Relaxed structures from a DFT study of a free-standing (-101) film of 8 cation layers cut from monoclinic (P21/c) ZrO2; at +3% biaxial strain, bare

They can include metastable forms, forms that only their symmetry keeps from distorting, and reference structures, such as a clean host or a free molecule. Many lattices were held, and may come from another functional. Learned potentials proposed many of the starting structures, and made any amorphous part.

A bulk crystal (ZrO2), relaxed in r2SCAN+rVV10 with the lattice of the film's plane held:
{"group": "P2_1/c", "cell": {"a": 5.06, "b": 5.391, "c": 5.297, "beta": 95.55}, "sites": [["O", "4e", 0.0787, 0.1531, 0.8349], ["O", "4e", 0.4488, 0.7396, 0.9784], ["Zr", "4e", 0.2753, 0.04, 0.2142]]}

A film (32 O and 16 Zr atoms), relaxed in r2SCAN+rVV10:
48
Lattice="5.3906 0 0 0 6.9625 0 0 0 28.5" pbc="T T F"
O 2.732 4.472 7.022
O 1.363 0.732 7.532
O 3.883 1.041 7.847
Zr 2.47 2.643 7.887
Zr 2.667 6.236 7.98
O 0.565 2.892 8.603
Zr 0.072 0.803 9.257
O 1.182 5.75 9.354
O 3.227 3.371 9.513
O 4.026 6.039 9.561
Zr 5.156 4.176 9.951
O 2.012 0.979 10.31
O 4.821 1.94 10.816
O 1.344 3.985 11.328
Zr 2.445 5.977 11.264
Zr 2.898 2.389 11.562
O 3.978 4.453 11.693
O 0.71 6.24 12.291
O 3.376 0.304 12.481
O 1.311 2.167 13.16
Zr 0.181 4.151 13.168
Zr 5.19 0.658 13.515
O 4.082 2.602 13.454
O 1.975 4.446 14.148
O 4.672 5.531 14.352
O 1.387 0.413 15.045
Zr 2.495 2.357 14.983
O 4.006 0.847 15.338
Zr 2.877 5.826 15.331
O 0.681 2.709 16.018
O 3.407 3.736 16.207
O 1.284 5.523 16.806
Zr 0.203 0.625 16.937
Zr 5.141 4.001 17.235
O 4.039 5.992 17.171
O 2.125 1.073 17.685
O 4.707 2.036 18.189
Zr 2.461 5.802 18.549
O 1.332 3.937 18.938
O 0.53 6.605 18.986
O 3.878 4.227 19.144
Zr 2.768 2.211 19.242
O 3.261 0.122 19.897
Zr 5.363 3.741 20.518
Zr 5.166 0.371 20.613
O 1.188 1.973 20.651
O 4.059 2.283 20.967
O 0.04 5.505 21.478
